Relaxed structures from a DFT study of these cases:
- Al on Ga's site with added H near the interface of amorphous HfO2 on amorphous InGaZnO4
- Al on Ga's site near the interface of amorphous HfO2 on amorphous InGaZnO4

They can include metastable forms and reference structures, such as a clean host or a free molecule. Learned potentials proposed many of the starting structures, and made any amorphous part.

A periodic cell (AlGa19HHf40In20O160Zn20, charge +1), relaxed in r2SCAN:
261
Lattice="11 0 0 0 11 0 0 0 26.3517" pbc="T T T"
O 7.844 1.044 0.068
O 6.031 8.416 0.12
In 1.712 9.325 0.23
O 5.146 0.113 0.488
O 4.372 5.718 0.456
Ga 0.884 4.36 0.715
O 3.417 8.274 0.691
In 9.497 2.179 0.857
O 10.393 5.625 0.915
Zn 5.196 2.047 1.006
O 0.197 7.986 1.133
O 7.618 9.781 1.547
Zn 6.963 7.52 1.601
O 7.161 5.443 1.696
In 4.824 9.575 1.827
In 1.889 1.054 1.898
In 9.688 9.576 1.854
O 0.739 10.311 1.865
O 0.788 2.869 1.996
O 1.835 5.373 2.021
Zn 7.241 0.608 2.055
O 3.635 2.194 2.236
Ga 8.978 5.533 2.227
In 3.626 6.607 2.217
O 8.769 7.467 2.323
O 6.583 2.432 2.382
Ga 0.634 6.782 2.481
O 9.234 0.89 2.644
O 9.203 3.68 2.609
O 5.347 7.753 2.804
Zn 6.146 4.229 2.869
O 3.197 10.468 2.856
Zn 2.879 3.787 2.982
O 1.968 7.83 3.167
O 5.835 10.87 3.405
O 4.476 4.859 3.51
Ga 1.61 9.632 3.568
Zn 4.239 0.973 3.718
In 0.061 3.85 3.735
O 10.443 5.945 3.665
Zn 8.12 2.465 3.819
O 10.316 9.308 3.938
O 1.212 0.66 4.105
In 9.108 7.621 4.523
In 10.176 0.389 4.572
O 7.66 6 4.561
O 1.884 4.123 4.7
In 5.797 7.178 4.767
Ga 6.826 10.388 4.846
O 3.696 6.814 4.976
O 7.28 8.662 5.022
O 10.145 2.65 5.146
O 6.816 3.271 5.076
O 8.165 0.67 5.241
O 3.73 1.821 5.388
O 2.042 9.464 5.438
In 3.666 4.796 5.593
Ga 7.292 4.818 5.923
In 2.025 0.66 6.08
Zn 5.442 2.186 6.062
Ga 2.998 8.043 6.091
O 5.948 0.117 6.323
H 0.582 5.094 6.306
O 5.655 5.583 6.371
O 9.907 7.495 6.49
O 10.955 10.797 6.505
O 4.735 8.486 6.739
Zn 0.353 8.842 6.728
Ga 10.591 2.991 6.874
Ga 7.719 0.984 7.081
O 0.067 4.877 7.11
O 1.776 7.444 7.321
O 8.429 4.941 7.407
Ga 4.864 10.165 7.477
O 0.998 2.003 7.586
O 3.242 4.535 7.625
Al 9.71 6.173 7.587
O 6.469 2.266 7.716
Zn 5.554 6.984 7.742
O 3.13 10.759 7.705
O 9.188 2.191 7.773
O 8.45 10.61 8.067
Zn 1.925 5.824 8.27
In 10.391 0.386 8.459
O 7.223 7.267 8.67
O 0.599 9.521 8.81
In 7.793 3.486 8.937
O 5.747 10.428 9.043
Zn 2.014 2.318 9.163
O 10.299 6.596 9.234
Ga 4.238 4.533 9.284
O 4.497 6.458 9.272
In 7.557 9.199 9.253
Ga 2.369 10.019 9.253
Zn 5.495 1.401 9.444
O 3.934 2.686 9.55
O 6.107 4.496 9.998
Ga 10.913 8.303 10.037
O 3.632 8.928 10.011
O 2.402 5.436 10.163
O 2.11 0.494 10.265
O 7.16 1.986 10.298
O 10.079 0.906 10.414
O 9.092 3.95 10.534
In 6.343 6.608 10.562
Ga 3.175 7.177 10.617
O 9.285 8.959 10.56
Ga 9.647 5.684 10.754
O 1.338 2.79 10.939
O 1.386 7.904 11.071
O 6.487 8.779 11.07
Ga 4.924 9.856 11.11
O 5.04 0.685 11.305
In 8.296 0.667 11.377
Zn 0.636 0.594 11.576
In 3.364 1.846 11.574
O 8.202 6.423 11.588
Zn 6.718 3.312 11.735
Ga 1.699 4.423 11.681
O 10.998 5.243 11.907
O 4.565 6.754 11.899
O 3.5 3.928 12.137
In 9.866 3.235 12.445
In 8.605 8.438 12.541
O 0.243 9.931 12.558
O 4.239 9.418 12.785
O 7.925 2.168 12.898
Ga 4.462 5.231 12.905
Ga 1.042 8.323 12.974
O 8.064 10.486 13.014
O 6.184 4.529 13.139
O 10.767 1.549 13.182
O 2.613 0.998 13.311
O 2.014 6.685 13.434
O 10.384 7.481 13.382
Zn 5.528 8.264 13.507
O 1.161 3.908 13.585
Zn 7.763 5.777 13.721
O 7.223 7.607 13.807
O 9.386 4.597 13.982
Zn 10.262 10.715 13.963
Hf 0.212 5.723 14.141
Zn 3.277 10.318 14.156
Hf 1.418 2.109 14.475
Hf 7.409 0.966 14.637
O 4.254 5.514 14.727
O 1.845 8.854 14.728
O 5.642 2.255 15.067
Hf 2.983 7.138 15.27
O 4.709 8.213 15.325
Hf 5.662 4.231 15.415
O 8.956 10.879 15.39
O 0.656 0.312 15.513
O 8.411 2.352 15.729
O 7.34 5.191 15.669
O 6.08 10.827 15.726
O 2.865 2.615 15.842
O 1.634 5.663 15.823
O 0.07 2.792 15.922
O 10.183 6.01 15.917
O 3.336 10.733 16.056
Hf 9.181 4.26 16.206
Hf 4.513 1.26 16.527
Hf 9.989 1.154 16.582
Hf 1.297 9.733 16.719
Hf 5.834 9.037 16.788
O 7.51 8.046 16.925
O 2.394 7.856 17.133
O 10.797 8.257 17.132
O 5.372 4.274 17.342
Hf 1.755 3.349 17.484
Hf 0.589 6.409 17.452
O 10.875 4.333 17.655
O 10.47 10.601 17.826
O 5.08 7.402 17.915
O 5.839 1.464 18.039
O 8.296 4.616 17.968
Hf 9.031 8.752 18.14
Hf 6.736 6.105 18.162
O 9.32 1.985 18.305
O 3.458 2.275 18.263
O 2.241 10.261 18.352
O 5.089 9.918 18.529
O 2.102 5.141 18.554
O 7.947 10.399 18.559
O 1.014 1.97 18.651
Hf 3.534 8.493 19.016
Hf 5.201 3.208 19.158
O 8.106 7.183 19.203
Hf 9.815 3.787 19.314
O 10.576 6.119 19.324
Hf 9.653 0.423 19.646
Hf 2.544 0.837 19.683
O 5.831 5.284 19.709
O 1.653 7.765 19.685
Hf 6.296 0.246 19.751
O 9.968 8.92 19.98
O 6.827 2.495 20.166
O 4.542 1.268 20.375
Hf 1.377 5.761 20.378
O 0.495 0.167 20.614
O 8.625 4.783 20.559
O 2.978 9.918 20.617
O 0.42 4.026 20.724
O 4.253 7.59 20.662
O 9.672 2.205 20.77
O 4.147 3.826 20.794
O 8.095 0.164 20.926
Hf 9.249 6.701 20.918
Hf 0.785 9.118 21.038
O 2.255 1.99 21.384
O 5.967 9.921 21.45
Hf 4.664 5.714 21.593
Hf 7.514 3.535 21.735
O 0.155 7.021 21.755
Hf 0.366 2.232 21.873
O 7.881 7.826 21.862
O 2.54 5.927 21.993
Hf 4.105 2.327 22.322
O 6.504 5.2 22.295
Hf 4.165 9.22 22.258
Hf 7.879 9.776 22.397
O 2.066 8.683 22.608
O 10.051 9.551 22.575
O 4.011 0.218 22.845
O 6.14 2.409 22.879
O 8.954 5.664 22.882
O 5.075 7.387 23.102
O 4.142 4.284 23.216
O 8.681 2.909 23.269
O 0.596 0.813 23.457
O 0.382 3.395 23.522
Hf 1.521 6.956 23.453
Hf 7.238 6.722 23.567
O 8.493 0.121 24.019
O 7.25 8.755 24.129
O 3.241 2.115 24.298
Hf 9.679 4.422 24.349
Hf 10.38 10.421 24.369
O 3.931 9.263 24.527
O 6.098 0.294 24.577
Hf 7.282 1.987 24.58
O 0.087 6.02 24.615
O 2.941 6.336 24.714
Hf 4.102 0.24 24.872
O 5.878 5.837 24.896
O 0.593 8.633 24.889
Hf 1.184 2.072 25.003
Hf 3.999 4.354 25.18
O 8.474 6.337 25.291
Hf 4.564 7.42 25.324
O 8.24 3.583 25.642
O 5.56 3.064 25.733
Hf 7.258 10.019 25.793
O 10.765 0.825 25.923
O 10.745 3.367 25.937
Hf 10.144 7.278 25.873
O 9.288 9.258 25.917
O 2.26 3.692 26.013
O 2.356 0.392 26.123
Zn 6.862 4.837 26.239

A periodic cell (AlGa19HHf40In20O160Zn20, charge +1), relaxed in r2SCAN:
261
Lattice="11 0 0 0 11 0 0 0 26.3517" pbc="T T T"
O 7.86 1.058 0.078
O 6.053 8.409 0.109
In 1.73 9.326 0.222
O 5.184 0.094 0.471
O 4.394 5.716 0.456
Ga 0.891 4.356 0.71
O 3.439 8.278 0.685
In 9.54 2.175 0.879
O 10.399 5.619 0.909
Zn 5.25 2.023 0.994
O 0.22 7.982 1.12
O 7.63 9.778 1.544
Zn 7.01 7.561 1.606
O 7.214 5.474 1.668
In 4.839 9.582 1.829
In 1.901 1.056 1.903
In 9.707 9.584 1.859
O 0.759 10.309 1.852
O 0.772 2.861 1.983
O 1.86 5.378 1.991
Zn 7.285 0.612 2.075
O 3.674 2.166 2.196
In 3.646 6.623 2.215
Ga 9.015 5.535 2.256
O 8.809 7.478 2.339
O 6.597 2.434 2.427
Ga 0.66 6.78 2.466
O 9.272 0.856 2.624
O 9.224 3.676 2.648
Zn 6.159 4.261 2.749
O 5.377 7.764 2.795
Zn 2.95 3.789 2.878
O 3.211 10.464 2.859
O 1.987 7.834 3.155
O 5.859 10.868 3.398
O 4.529 4.877 3.462
Ga 1.603 9.632 3.563
Zn 4.257 0.969 3.716
O 10.481 5.941 3.656
In 0.118 3.857 3.778
Zn 8.114 2.519 3.863
O 10.352 9.315 3.937
O 1.229 0.655 4.094
In 9.159 7.622 4.54
In 10.193 0.412 4.572
O 2.009 4.001 4.587
O 7.702 6.005 4.552
In 5.824 7.198 4.752
Ga 6.852 10.394 4.84
O 3.702 6.803 4.943
O 7.319 8.67 5.029
O 8.175 0.702 5.216
O 10.213 2.655 5.19
O 6.873 3.271 5.199
O 3.758 1.771 5.402
O 2.025 9.449 5.434
In 3.686 4.778 5.527
Ga 7.316 4.87 5.943
In 2.023 0.651 6.073
Zn 5.439 2.202 6.096
Ga 2.96 8.01 6.056
O 5.973 0.121 6.315
O 5.672 5.645 6.34
O 9.962 7.449 6.501
O 10.947 10.773 6.489
O 4.71 8.508 6.68
Zn 0.374 8.821 6.739
Ga 10.668 3.05 6.922
Ga 7.734 1.022 7.058
O 0.102 4.773 7.384
O 1.834 7.421 7.376
Ga 4.855 10.18 7.437
O 8.356 5.149 7.507
O 1.008 1.933 7.611
O 3.353 4.528 7.574
Al 9.929 6.068 7.562
O 9.181 2.231 7.747
Zn 5.25 6.958 7.709
O 3.125 10.758 7.703
O 6.456 2.25 7.758
O 8.442 10.616 8.037
Zn 1.795 5.605 8.067
H 7.636 6.678 8.183
In 10.388 0.4 8.425
O 7.041 7.327 8.609
O 0.579 9.524 8.805
In 7.805 3.475 8.941
O 5.72 10.402 9.021
Zn 2.007 2.256 9.186
Ga 2.355 9.998 9.233
Ga 4.199 4.51 9.29
O 4.492 6.438 9.336
O 10.216 6.662 9.251
In 7.537 9.277 9.285
Zn 5.496 1.387 9.451
O 3.916 2.666 9.57
O 6.102 4.495 9.992
Ga 10.876 8.314 10.025
O 3.591 8.888 10.003
O 2.369 5.377 10.092
O 2.12 0.452 10.286
O 7.156 1.978 10.315
O 10.075 0.9 10.39
O 9.053 3.95 10.573
Ga 3.089 7.129 10.575
O 9.244 8.996 10.557
Ga 9.637 5.681 10.745
In 6.257 6.568 10.661
O 1.311 2.744 10.953
O 6.427 8.721 11.012
O 1.337 7.875 11.069
Ga 4.87 9.817 11.101
O 5.025 0.642 11.288
In 8.318 0.682 11.398
O 8.18 6.448 11.542
Zn 0.621 0.582 11.565
In 3.362 1.818 11.586
Ga 1.677 4.4 11.633
Zn 6.733 3.323 11.734
O 10.993 5.238 11.894
O 4.468 6.736 11.915
O 3.462 3.906 12.143
In 9.878 3.235 12.458
In 8.603 8.438 12.545
O 0.205 9.911 12.545
O 4.226 9.41 12.795
O 7.922 2.172 12.913
Ga 4.406 5.215 12.923
Ga 1.021 8.308 12.969
O 7.995 10.47 12.997
O 6.155 4.547 13.119
O 10.75 1.525 13.178
O 2.602 0.986 13.322
O 1.989 6.678 13.443
O 10.36 7.467 13.381
Zn 5.512 8.279 13.537
O 1.119 3.89 13.579
Zn 7.749 5.769 13.731
O 7.2 7.592 13.778
O 9.366 4.599 13.978
Zn 10.277 10.7 13.979
Hf 0.204 5.711 14.142
Zn 3.258 10.309 14.165
Hf 1.402 2.1 14.477
Hf 7.39 0.957 14.63
O 4.234 5.504 14.743
O 1.827 8.852 14.724
O 5.624 2.25 15.06
Hf 2.966 7.136 15.273
O 4.696 8.209 15.34
Hf 5.651 4.224 15.418
O 8.943 10.869 15.373
O 0.641 0.305 15.511
O 8.389 2.341 15.733
O 7.329 5.184 15.668
O 6.063 10.819 15.724
O 2.848 2.61 15.84
O 1.624 5.653 15.823
O 0.046 2.782 15.919
O 10.174 5.999 15.918
O 3.318 10.73 16.063
Hf 9.172 4.249 16.207
Hf 4.503 1.254 16.528
Hf 9.967 1.146 16.576
Hf 1.287 9.73 16.726
Hf 5.831 9.034 16.799
O 7.506 8.038 16.923
O 2.383 7.851 17.133
O 10.788 8.249 17.13
O 5.363 4.266 17.341
Hf 1.75 3.345 17.488
Hf 0.58 6.401 17.453
O 10.871 4.326 17.653
O 10.466 10.596 17.817
O 5.079 7.398 17.921
O 5.835 1.46 18.033
O 8.292 4.609 17.967
Hf 9.028 8.745 18.142
Hf 6.736 6.101 18.164
O 9.317 1.977 18.303
O 3.454 2.27 18.26
O 2.231 10.255 18.357
O 5.083 9.917 18.53
O 2.099 5.137 18.553
O 7.942 10.394 18.552
O 1.011 1.97 18.659
Hf 3.531 8.489 19.021
Hf 5.2 3.201 19.158
O 8.107 7.177 19.204
Hf 9.818 3.777 19.316
O 10.577 6.117 19.323
Hf 9.661 0.415 19.645
Hf 2.546 0.833 19.686
O 5.833 5.277 19.706
O 1.653 7.762 19.687
Hf 6.3 0.245 19.751
O 9.971 8.931 19.975
O 6.83 2.49 20.161
O 4.546 1.268 20.371
Hf 1.379 5.759 20.381
O 0.503 0.164 20.615
O 8.63 4.776 20.557
O 2.985 9.916 20.617
O 0.42 4.025 20.724
O 4.255 7.585 20.662
O 9.681 2.197 20.765
O 4.149 3.824 20.794
O 8.1 0.164 20.92
Hf 9.254 6.693 20.922
Hf 0.787 9.115 21.043
O 2.261 1.989 21.383
O 5.975 9.921 21.444
Hf 4.668 5.711 21.596
Hf 7.514 3.53 21.733
O 0.159 7.02 21.753
Hf 0.373 2.227 21.872
O 7.891 7.832 21.856
O 2.543 5.923 21.994
Hf 4.112 2.328 22.323
O 6.512 5.202 22.287
Hf 4.174 9.219 22.257
Hf 7.89 9.781 22.398
O 2.075 8.681 22.606
O 10.061 9.553 22.571
O 4.022 0.216 22.839
O 6.147 2.41 22.877
O 8.962 5.669 22.878
O 5.087 7.388 23.096
O 4.152 4.285 23.219
O 8.691 2.909 23.259
O 0.607 0.812 23.454
O 0.397 3.394 23.516
Hf 1.532 6.956 23.459
Hf 7.245 6.731 23.556
O 8.508 0.123 24.022
O 7.258 8.761 24.123
O 3.253 2.111 24.291
Hf 9.698 4.415 24.337
Hf 10.391 10.421 24.372
O 3.946 9.263 24.52
O 6.115 0.3 24.567
Hf 7.292 1.997 24.586
O 0.093 6.021 24.611
O 2.953 6.34 24.716
Hf 4.118 0.24 24.866
O 5.883 5.835 24.881
O 0.605 8.63 24.884
Hf 1.203 2.068 25.002
Hf 4.026 4.351 25.187
O 8.475 6.346 25.287
Hf 4.578 7.422 25.325
O 8.26 3.592 25.63
O 5.58 3.049 25.723
Hf 7.266 10.026 25.794
O 10.786 0.819 25.921
O 10.758 3.362 25.925
Hf 10.154 7.278 25.873
O 9.299 9.257 25.916
O 2.278 3.689 26.012
O 2.378 0.391 26.117
Zn 6.942 4.904 26.201

A periodic cell (AlGa19HHf40In20O160Zn20, charge +1), relaxed in r2SCAN:
261
Lattice="11 0 0 0 11 0 0 0 26.3517" pbc="T T T"
O 7.888 1.044 0.058
O 6.073 8.383 0.115
In 1.748 9.306 0.232
O 5.228 0.07 0.448
O 4.409 5.693 0.434
Ga 0.886 4.349 0.701
O 3.461 8.256 0.671
In 9.553 2.154 0.884
O 10.389 5.589 0.873
Zn 5.274 2.012 0.973
O 0.236 7.948 1.131
O 7.654 9.77 1.536
Zn 7.001 7.486 1.602
O 7.207 5.417 1.686
In 4.896 9.551 1.809
In 1.908 1.049 1.867
In 9.72 9.526 1.869
O 0.774 10.283 1.862
O 0.781 2.847 1.966
O 1.865 5.376 1.979
Zn 7.3 0.584 2.075
O 3.684 2.171 2.152
Ga 9.025 5.511 2.226
In 3.676 6.593 2.194
O 8.801 7.441 2.323
O 6.624 2.394 2.378
Ga 0.692 6.782 2.501
O 9.249 3.665 2.636
O 9.274 0.875 2.668
O 5.385 7.737 2.806
O 3.259 10.49 2.752
Zn 2.961 3.781 2.853
Zn 6.224 4.194 2.871
O 2.037 7.826 3.16
O 5.887 10.838 3.416
O 4.545 4.858 3.456
Ga 1.735 9.642 3.543
O 10.492 5.927 3.649
Zn 4.3 0.977 3.657
Zn 8.201 2.427 3.839
In 0.125 3.83 3.771
O 10.312 9.263 3.934
O 1.262 0.625 4.077
In 10.242 0.326 4.587
O 2.016 3.978 4.562
O 7.676 5.975 4.556
In 9.151 7.579 4.558
In 5.82 7.156 4.778
Ga 6.878 10.353 4.856
O 6.856 3.24 5.048
O 3.726 6.766 4.992
O 7.315 8.624 5.039
O 10.232 2.596 5.176
O 8.23 0.627 5.267
O 3.814 1.785 5.349
O 2.328 9.537 5.343
In 3.706 4.723 5.507
Ga 7.304 4.788 5.91
In 2.122 0.606 6.036
Zn 5.513 2.133 6.041
Ga 3.022 8.03 6.072
O 6.017 0.069 6.351
O 5.67 5.532 6.391
O 9.92 7.385 6.54
O 0.052 10.614 6.474
O 4.766 8.443 6.76
Ga 10.724 3.039 6.888
Zn 0.322 8.713 6.953
Ga 7.768 0.932 7.101
O 0.162 4.769 7.302
O 1.822 7.454 7.328
O 8.438 4.889 7.379
Al 9.858 5.952 7.518
Ga 4.915 10.119 7.489
O 1.066 1.888 7.556
O 3.327 4.388 7.552
O 6.53 2.243 7.708
O 3.217 10.804 7.723
O 9.294 2.16 7.789
Zn 5.493 6.933 7.77
Zn 1.873 5.614 8
O 8.504 10.575 8.104
In 10.472 0.393 8.343
O 7.1 7.269 8.767
In 7.9 3.457 8.9
O 0.655 9.633 8.951
Zn 2.117 2.308 9.097
Ga 4.45 4.437 9.075
O 5.779 10.403 9.073
O 4.378 6.318 9.289
O 10.205 6.382 9.274
In 7.584 9.175 9.31
Ga 2.443 10.089 9.258
Zn 5.593 1.368 9.446
H 0.165 6.354 9.521
O 4.015 2.684 9.557
O 6.195 4.482 9.897
O 1.907 5.718 10.041
O 3.665 8.907 9.95
O 7.283 1.939 10.247
O 2.256 0.566 10.319
O 10.219 0.429 10.43
In 6.186 6.633 10.594
Ga 2.977 7.221 10.553
O 8.902 3.974 10.733
O 9.201 8.857 10.686
Ga 10.951 9.387 10.702
O 1.188 2.864 10.764
Ga 9.456 5.746 10.876
O 6.442 8.781 11.149
Ga 4.907 9.88 11.096
O 1.371 8.156 11.188
O 5.122 0.713 11.33
In 8.391 0.704 11.405
Ga 1.521 4.512 11.492
Zn 0.769 0.983 11.592
In 3.492 1.935 11.581
Zn 6.847 3.413 11.661
O 8.005 6.428 11.703
O 4.403 6.794 11.88
O 3.307 4.038 12.01
O 10.866 5.33 11.964
O 0.243 10.008 12.502
In 9.791 3.334 12.617
In 8.444 8.427 12.627
O 4.15 9.503 12.76
O 7.876 2.191 12.91
Ga 4.327 5.253 12.87
Ga 1.028 8.342 13.046
O 8.093 10.522 13.034
O 10.667 1.565 13.143
O 6.057 4.534 13.084
O 2.518 1.111 13.225
O 1.935 6.677 13.487
O 10.324 7.575 13.467
Zn 5.38 8.289 13.479
O 0.971 3.9 13.57
Zn 7.587 5.817 13.792
O 7.067 7.655 13.922
Zn 10.155 10.755 13.912
O 9.25 4.702 14.061
Zn 3.204 10.404 14.123
Hf 0.14 5.776 14.184
Hf 1.346 2.149 14.508
Hf 7.333 0.991 14.638
O 4.173 5.524 14.703
O 1.809 8.894 14.728
O 5.56 2.261 15.04
Hf 2.93 7.146 15.288
O 4.624 8.248 15.323
Hf 5.566 4.236 15.41
O 8.868 10.889 15.403
O 0.567 0.331 15.453
O 8.322 2.376 15.73
O 7.228 5.217 15.738
O 6.004 10.838 15.716
O 2.794 2.669 15.831
O 1.578 5.666 15.849
O 10.954 2.808 15.904
O 10.128 6.036 15.975
O 3.229 10.821 16.008
Hf 9.132 4.275 16.236
Hf 4.476 1.279 16.534
Hf 9.906 1.159 16.571
Hf 1.256 9.777 16.714
Hf 5.814 9.025 16.764
O 7.492 8.039 16.932
O 2.349 7.879 17.134
O 10.771 8.282 17.132
O 5.239 4.208 17.313
Hf 1.739 3.383 17.515
Hf 0.561 6.437 17.483
O 10.856 4.341 17.662
O 10.478 10.633 17.803
O 5.056 7.395 17.88
O 5.822 1.459 18.027
O 8.26 4.609 17.988
Hf 6.74 6.12 18.138
Hf 9.012 8.755 18.144
O 9.289 1.985 18.307
O 3.426 2.257 18.255
O 2.231 10.283 18.333
O 5.077 9.915 18.493
O 7.943 10.413 18.54
O 2.092 5.157 18.567
O 0.986 2.021 18.694
Hf 3.517 8.499 19.004
Hf 5.188 3.198 19.154
O 8.098 7.182 19.204
Hf 9.822 3.765 19.324
O 10.563 6.131 19.332
Hf 9.662 0.415 19.647
Hf 6.298 0.247 19.742
Hf 2.533 0.84 19.689
O 5.817 5.271 19.664
O 1.635 7.771 19.678
O 9.964 8.978 19.961
O 6.822 2.48 20.156
O 4.537 1.267 20.361
Hf 1.371 5.773 20.398
O 0.509 0.17 20.612
O 8.623 4.763 20.551
O 4.249 7.586 20.637
O 2.983 9.918 20.6
O 0.408 4.04 20.737
O 9.679 2.193 20.77
O 4.142 3.823 20.786
O 8.097 0.163 20.917
Hf 9.245 6.67 20.93
Hf 0.775 9.123 21.048
O 2.26 1.995 21.39
O 5.975 9.915 21.428
Hf 4.672 5.712 21.578
Hf 7.516 3.514 21.73
O 0.153 7.025 21.755
Hf 0.372 2.232 21.879
O 7.899 7.829 21.853
O 2.548 5.933 21.994
Hf 4.176 9.213 22.243
Hf 4.115 2.327 22.319
O 6.516 5.198 22.262
Hf 7.892 9.776 22.395
O 2.077 8.685 22.598
O 10.076 9.545 22.566
O 4.023 0.211 22.831
O 6.15 2.406 22.871
O 8.964 5.655 22.867
O 5.088 7.376 23.074
O 4.154 4.284 23.203
O 8.7 2.9 23.258
O 0.607 0.808 23.45
O 0.405 3.392 23.52
Hf 1.536 6.963 23.466
Hf 7.251 6.718 23.553
O 8.525 0.104 24.015
O 7.253 8.752 24.116
O 3.269 2.112 24.292
Hf 9.692 4.413 24.349
Hf 10.404 10.406 24.376
O 6.133 0.291 24.545
O 3.97 9.253 24.504
Hf 7.306 1.99 24.581
O 0.1 6.011 24.601
O 2.961 6.335 24.71
Hf 4.136 0.229 24.856
O 5.897 5.824 24.869
O 0.623 8.614 24.889
Hf 1.208 2.057 24.996
Hf 4.018 4.336 25.17
O 8.488 6.338 25.269
Hf 4.593 7.41 25.309
O 8.252 3.593 25.624
O 5.588 3.045 25.704
Hf 7.28 10.017 25.788
O 10.809 0.795 25.926
O 10.755 3.335 25.917
Hf 10.162 7.26 25.873
O 9.312 9.237 25.909
O 2.27 3.689 25.998
O 2.393 0.371 26.099
Zn 6.884 4.848 26.228
